Relaxed structures from a DFT study of an extra F atom in amorphous TiSi

They can include metastable forms, forms that only their symmetry keeps from distorting, and reference structures, such as a clean host or a free molecule. Many lattices were held, and may come from another functional. Learned potentials proposed many of the starting structures, and made any amorphous part.

A cell of the glass after its guest was taken out (54 Si and 54 Ti atoms), relaxed in r2SCAN:
108
Lattice="11.7049 -0.2435 0.2942 -0.2384 11.8014 0.0396 0.2898 0.0409 11.7197" pbc="T T T"
Ti 4.858 0.906 0.24
Ti 4.289 3.867 0.352
Si 8.882 2.659 0.544
Si 1.208 7.02 0.641
Si 11.507 2.551 0.798
Ti 10.473 4.885 0.789
Si 5.236 6.319 0.853
Si 3.053 10.655 0.958
Ti 10.014 0.444 1.087
Ti 10.161 7.763 1.218
Ti 7.255 4.862 1.383
Si 2.984 5.631 1.408
Si 5.47 10.332 1.435
Ti 1.403 0.392 1.484
Ti 3.676 8.214 1.52
Si 5.892 2.553 2.03
Ti 7.447 0.511 2.115
Si 3.429 2.067 2.095
Ti 1.112 9.153 2.104
Si 10.694 10.148 2.092
Si 6.875 7.541 2.211
Ti 1.406 3.615 2.315
Ti 8.184 9.757 2.457
Ti 9.38 2.791 3.019
Ti 4.899 0.384 3.208
Ti 8.835 6.209 3.312
Si 11.01 4.854 3.421
Ti 4.997 6.267 3.381
Si 11.526 1.313 3.49
Ti 1.677 6.137 3.469
Si 11.257 7.252 3.542
Si 2.885 10.333 3.481
Ti 5.509 9.18 3.733
Si 0.497 11.04 3.75
Si 9.504 -0.089 3.76
Ti 4.461 3.444 3.949
Si 6.94 4.516 3.968
Si 3.248 8.019 4.063
Ti 2.327 1.298 4.329
Si 6.833 1.874 4.284
Si 7.798 8.256 4.434
Ti 10.178 9.263 4.566
Si 6.725 11.184 4.721
Si 2.172 3.98 4.975
Ti 1.125 8.839 5.046
Si 9.142 4.348 5.141
Ti 11.463 3.143 5.279
Si 5.096 5.133 5.632
Si 4.757 1.46 5.682
Ti 9.051 1.716 5.729
Ti 4.142 10.557 5.741
Si 4.933 7.6 5.764
Ti 7.453 6.216 5.922
Ti 10.787 6.357 5.866
Ti 11.27 0.024 5.96
Ti 2.776 6.259 5.982
Ti 6.677 3.308 6.326
Si 8.741 10.638 6.401
Si 1.524 2.027 6.561
Si 9.024 8.161 6.595
Ti 6.631 9.133 6.615
Si 1.582 10.848 6.599
Ti 6.908 0.434 7.19
Ti 3.628 3.595 7.208
Si 1.018 7.608 7.28
Ti 0.824 4.592 7.439
Si 10.983 2.105 7.511
Ti 9.794 4.35 7.553
Ti 3.562 0.637 7.781
Ti 5.227 6.1 7.888
Ti 3.447 8.495 8.082
Ti 10.759 9.395 8.112
Si 9.586 0.197 8.175
Si 8.375 2.384 8.203
Si 7.407 4.869 8.173
Si 5.12 10.377 8.162
Ti 0.534 0.267 8.44
Si 10.711 6.582 8.446
Si 2.658 6.028 8.558
Ti 8.262 7.153 8.747
Si 1.654 2.431 8.95
Si 1.425 9.805 8.935
Ti 6.054 2.935 9.12
Si 5.893 8.124 9.233
Ti 7.702 10.092 9.179
Si 5.64 0.394 9.524
Si 4.265 4.644 9.668
Si 3.853 2.229 9.829
Ti 0.732 7.386 9.944
Si 11.131 4.882 9.963
Ti 10.775 2.336 10.065
Ti 8.698 4.079 10.225
Ti 8.088 1.01 10.357
Ti 6.521 5.586 10.446
Si 9.963 11.268 10.372
Ti 2.633 11.664 10.389
Si 9.631 8.632 10.514
Ti 1.762 4.502 10.638
Ti 3.888 6.931 10.678
Ti 4.892 9.939 10.772
Si 0.577 0.813 10.885
Si 2.489 9.031 11.06
Si 8.955 6.359 11.319
Ti 11.763 9.844 11.395
Si 6.841 2.969 11.493
Ti 7.098 8.279 11.523
Si 2.559 2.29 11.773
Si 7.721 10.733 11.773
